Crystal record: In4HfTiSe6 (Pm)

In4HfTiSe6 was derived from In2ZrSe3 (P21/m; itself a constructed crystal) by replacing Zr by Ti, then replacing 50% of the Ti by Hf in an ordered pattern.

rev-vdW-DF2: plane-wave DFT (Quantum ESPRESSO), gave the structure

Computing times, on virtual CPUs of a shared AMD EPYC server
Method | k-points | One run
rev-vdW-DF2 (Quantum ESPRESSO) | 3×6×3 | 5.8 min on 8 CPUs
MGGAC (VASP) | 3×6×3 | not given
MN15 (VASP) | 2×4×1 | not given
HSE06 (VASP) | 2×4×1 | not given
One run is the wall time to compute the 12-atom cell from scratch, at fixed geometry with those k-points, plus any analysis of its bands, orbitals and charges, which differs between methods.

The crystal is monoclinic, Pm (No. 6), with a = 7.972 Å, b = 3.804 Å, c = 10.445 Å, β = 97.4°. Its sites are Se 1b (0.126, 1/2, 0.6859), 1a (0.864, 0, 0.3083), 1b (0.455, 1/2, 0.2837), 1a (0.553, 0, 0.7069), 1b (0.700, 1/2, 0.0176), 1a (0.303, 0, 0.9923); Hf 1b (0.416, 1/2, 0.8414); Ti 1a (0.590, 0, 0.1631); In 1b (0.066, 1/2, 0.1662), 1a (0.936, 0, 0.8408), 1b (0.740, 1/2, 0.4921), 1a (0.252, 0, 0.5017). Hf has 6 Se at 2.65 to 2.72 Å; Ti has 6 Se at 2.49 to 2.71 Å.

Method | Formation energy (eV/atom) | Volume per atom (Å³)
rev-vdW-DF2 | −0.779 | 26.17

It has no band gap in rev-vdW-DF2. r2SCAN+rVV10 in the program VASP has no result, as its relaxation didn't settle in 14 steps.